Relaxed crystal structures

RbBaBO3 (C2/m), relaxed in r2SCAN:
{"group": "C2/m", "cell": {"a": 9.94, "b": 6.027, "c": 6.795, "beta": 103.1}, "sites": [["Rb", "2a", 0, 0, 0], ["Rb", "2c", 0, 0, 0.5], ["Ba", "4i", 0.3296, 0, 0.2736], ["B", "4i", 0.3359, 0, 0.7498], ["O", "4i", 0.2362, 0, 0.8618], ["O", "8j", 0.114, 0.304, 0.3123]]}

BaB2O4 (P21/c), relaxed in r2SCAN:
{"group": "P2_1/n", "cell": {"a": 4.612, "b": 10.291, "c": 7.111, "beta": 88.4}, "sites": [["Ba", "4e", 0.0237, 0.2223, 0.5288], ["B", "4e", 0.0256, 0.0259, 0.1344], ["B", "4e", 0.5239, -0.0182, 0.2701], ["O", "4e", 0.0246, -0.1019, 0.0406], ["O", "4e", 0.3015, 0.0652, 0.2188], ["O", "4e", 0.7972, 0.0427, 0.2814], ["O", "4e", 0.4872, -0.1436, 0.3089]]}

BaSiB2O6 (P1), relaxed in r2SCAN:
{"group": "P1", "cell": {"a": 5.081, "b": 4.544, "c": 5.058, "alpha": 94.7, "beta": 107.48, "gamma": 97.31}, "sites": [["Ba", "1a", 0.58, 0.58, 0.58], ["Si", "1a", 0.2138, 0.0847, 0.9226], ["B", "1a", 0.8085, 0.2424, 0.137], ["B", "1a", 0.035, 0.8094, 0.3224], ["O", "1a", 0.5119, 0.3144, 1.0383], ["O", "1a", 0.975, 0.4886, 0.3482], ["O", "1a", 0.2149, 0.9456, 0.6182], ["O", "1a", 0.9244, 0.2244, 0.8934], ["O", "1a", 0.794, 0.9541, 0.2384], ["O", "1a", 0.2123, 0.8456, 1.1433]]}

Ba3Si2B6O16 (P-1), relaxed in r2SCAN:
{"group": "P-1", "cell": {"a": 4.973, "b": 8.767, "c": 8.893, "alpha": 69.61, "beta": 70.08, "gamma": 61.67}, "sites": [["Ba", "1b", 0, 0, 0.5], ["Ba", "2i", 0.4283, 0.4156, 0.7685], ["Si", "2i", 0.026, 0.1529, 0.0773], ["B", "2i", 0.778, 0.9065, 0.2478], ["B", "2i", 0.3997, 0.2342, 0.2082], ["B", "2i", 0.0921, 0.3199, 0.4744], ["O", "2i", 0.056, 0.957, 0.2001], ["O", "2i", 0.6529, 0.2711, 0.0751], ["O", "2i", 0.5056, 0.0538, 0.3028], ["O", "2i", 0.1348, 0.268, 0.1372], ["O", "2i", 0.2323, 0.1372, 0.8945], ["O", "2i", 0.2842, 0.3553, 0.3201], ["O", "2i", 0.7902, 0.7495, 0.3838], ["O", "2i", 0.8013, 0.3442, 0.4841]]}

BaSiB2O6 (P21/c), relaxed in r2SCAN:
{"group": "P2_1/c", "cell": {"a": 4.924, "b": 7.732, "c": 12.421, "beta": 104.51}, "sites": [["Ba", "4e", 0.3944, 0.3737, 0.1486], ["Si", "4e", 0.7591, 0.195, 0.9624], ["B", "4e", 0.9613, -0.0416, 0.835], ["B", "4e", 0.1775, 0.2708, 0.8564], ["O", "4e", 0.7523, 0.0144, 0.8972], ["O", "4e", -0.0417, 0.3288, 0.9127], ["O", "4e", 0.1313, 0.0977, 0.8137], ["O", "4e", 0.4545, 0.2873, 0.9434], ["O", "4e", 0.8685, 0.1844, 0.0977], ["O", "4e", 0.2114, 0.387, 0.7686]]}

BaSiB2O6 (P21/c), relaxed in r2SCAN:
{"group": "P2_1/c", "cell": {"a": 4.77, "b": 8.041, "c": 12.406, "beta": 102.81}, "sites": [["Ba", "4e", 0.3694, 0.3927, 0.1297], ["B", "4e", 0.7716, 0.213, 0.9585], ["Si", "4e", 0.976, 0.9614, 0.8479], ["B", "4e", 0.2144, 0.2738, 0.8642], ["O", "4e", 0.754, 0.0481, 0.9113], ["O", "4e", 0.9832, 0.3215, 0.9192], ["O", "4e", 0.1829, 0.1052, 0.819], ["O", "4e", 0.495, 0.3, 0.9399], ["O", "4e", 0.8675, 0.1999, 0.0846], ["O", "4e", 0.2159, 0.3884, 0.7676]]}

BaSiB2O6 (Cc), relaxed in r2SCAN:
{"group": "Cc", "cell": {"a": 8.019, "b": 5.995, "c": 9.193, "beta": 91.52}, "sites": [["Ba", "4a", 0.984, 0.3886, 0.308], ["Si", "4a", 0.8192, 0.9391, 0.0566], ["B", "4a", 0.1326, 0.8207, 0.1459], ["B", "4a", 0.1089, 0.0826, 0.9273], ["O", "4a", 0.7349, 0.108, 0.1729], ["O", "4a", 0.1557, 0.9605, 0.2745], ["O", "4a", 0.6628, 0.8119, 0.977], ["O", "4a", 0.9508, 0.7571, 0.1278], ["O", "4a", 0.1919, 0.9147, 1.014], ["O", "4a", 0.9266, 0.0713, 0.9374]]}

BaSiB2O6 (P21/c), relaxed in r2SCAN:
{"group": "P2_1/c", "cell": {"a": 4.852, "b": 12.13, "c": 7.759, "beta": 98.33}, "sites": [["Ba", "4e", 0.7667, 0.8388, 0.3573], ["Si", "4e", 0.2035, 0.0523, 0.2023], ["B", "4e", 0.8261, 0.1581, -0.0482], ["B", "4e", 0.7269, 0.1484, 0.2677], ["O", "4e", 0.1111, 0.1178, 0.0209], ["O", "4e", -0.073, 0.0527, 0.3023], ["O", "4e", 0.6591, 0.1754, 0.0856], ["O", "4e", 0.4548, 0.1178, 0.328], ["O", "4e", 0.2998, 0.9255, 0.182], ["O", "4e", 0.8735, 0.2394, 0.3634]]}

BaAlBO4 (P31c), relaxed in r2SCAN:
{"group": "P31c", "cell": {"a": 4.936, "c": 8.427}, "sites": [["Ba", "2a", 0, 0, 0], ["Al", "2b", "1/3", "2/3", 0.207], ["B", "2b", "1/3", "2/3", 0.8205], ["O", "2b", "1/3", "2/3", 0.9992], ["O", "6c", 0.034, 0.3993, 0.7663]]}
